Relaxed structures: InOCl on PtSTe

In the stack, the two sheets are strained by up to about 3% to share a cell.

The stack (Cl24In24O24Pt14S14Te14), relaxed in r2SCAN+rVV10:
114
Lattice="13.1931 0 0 3.324 13.0408 0 0 0 25.8765" pbc="T T F"
S 2.189 0 7.006
S 8.786 0 7.006
S 5.491 1.863 7.005
S 12.087 1.863 7.005
S 2.196 3.726 7.004
S 8.794 3.727 7.005
S 5.498 5.59 7.005
S 12.097 5.591 7.005
S 2.205 7.455 7.005
S 8.8 7.453 7.005
S 5.507 9.317 7.006
S 12.102 9.315 7.006
S 8.808 11.179 7.006
S 15.404 11.178 7.006
Pt 6.592 0 8.213
Pt 13.188 -0.001 8.212
Pt 3.297 1.862 8.209
Pt 9.894 1.863 8.21
Pt 6.6 3.725 8.208
Pt 13.195 3.727 8.208
Pt 3.304 5.59 8.208
Pt 9.903 5.589 8.208
Pt 6.607 7.452 8.21
Pt 13.205 7.452 8.21
Pt 3.313 9.315 8.212
Pt 9.909 9.315 8.212
Pt 6.615 11.178 8.214
Pt 13.211 11.177 8.213
Te 11.005 0.001 9.648
Te 1.114 1.865 9.641
Te 7.713 1.863 9.65
Te 4.419 3.727 9.635
Te 11.014 3.724 9.647
Te 7.725 5.588 9.637
Te 14.316 5.585 9.646
Te 4.426 7.447 9.647
Te 11.028 7.45 9.644
Te 4.412 0 9.652
Te 7.728 9.311 9.65
Te 14.328 9.313 9.65
Te 4.435 11.177 9.653
Te 11.029 11.176 9.651
Cl 6.906 0.169 13.251
Cl 1.689 1.253 13.26
Cl 9.66 2.343 13.251
Cl 4.438 3.428 13.265
Cl 12.415 4.519 13.251
Cl 7.187 5.603 13.263
Cl 1.975 6.693 13.254
Cl 9.94 7.777 13.256
Cl 4.727 8.867 13.254
Cl 12.696 9.951 13.253
Cl 7.477 11.039 13.252
Cl 15.453 12.122 13.255
In 0.31 0.17 15.073
In 8.282 1.257 15.071
In 3.063 2.342 15.076
In 11.036 3.43 15.071
In 5.816 4.517 15.075
In 13.789 5.603 15.072
In 8.568 6.692 15.074
In 3.348 7.778 15.072
In 11.321 8.864 15.073
In 6.102 9.951 15.071
In 14.075 11.037 15.072
In 8.854 12.124 15.071
O 4.297 0.713 15.69
O 12.27 1.8 15.689
O 7.05 2.887 15.689
O 1.829 3.974 15.69
O 9.802 5.061 15.688
O 4.581 6.148 15.691
O 12.555 7.234 15.688
O 7.335 8.321 15.69
O 15.308 9.408 15.689
O 10.087 10.494 15.69
O 4.868 11.581 15.69
O 12.84 12.667 15.69
O 6.907 0.171 16.448
O 9.66 2.343 16.448
O 12.412 4.517 16.448
O 1.971 6.691 16.449
O 9.945 7.777 16.45
O 4.725 8.863 16.449
O 12.698 9.951 16.449
O 7.478 11.038 16.448
O 15.45 12.124 16.449
O 1.686 1.257 16.45
O 4.439 3.431 16.451
O 7.192 5.603 16.451
In 10.893 0.713 17.076
In 5.672 1.8 17.075
In 13.646 2.887 17.076
In 8.426 3.973 17.076
In 3.205 5.061 17.076
In 11.179 6.147 17.076
In 5.959 7.233 17.076
In 13.931 8.321 17.075
In 8.711 9.408 17.076
In 3.492 10.494 17.075
In 11.463 11.582 17.076
In 6.244 12.667 17.076
Cl 4.297 0.714 18.881
Cl 12.27 1.8 18.881
Cl 7.049 2.887 18.88
Cl 1.828 3.974 18.881
Cl 9.802 5.06 18.881
Cl 4.582 6.147 18.882
Cl 12.555 7.234 18.881
Cl 7.335 8.321 18.881
Cl 15.308 9.407 18.88
Cl 10.087 10.494 18.881
Cl 4.867 11.58 18.881
Cl 12.841 12.667 18.882
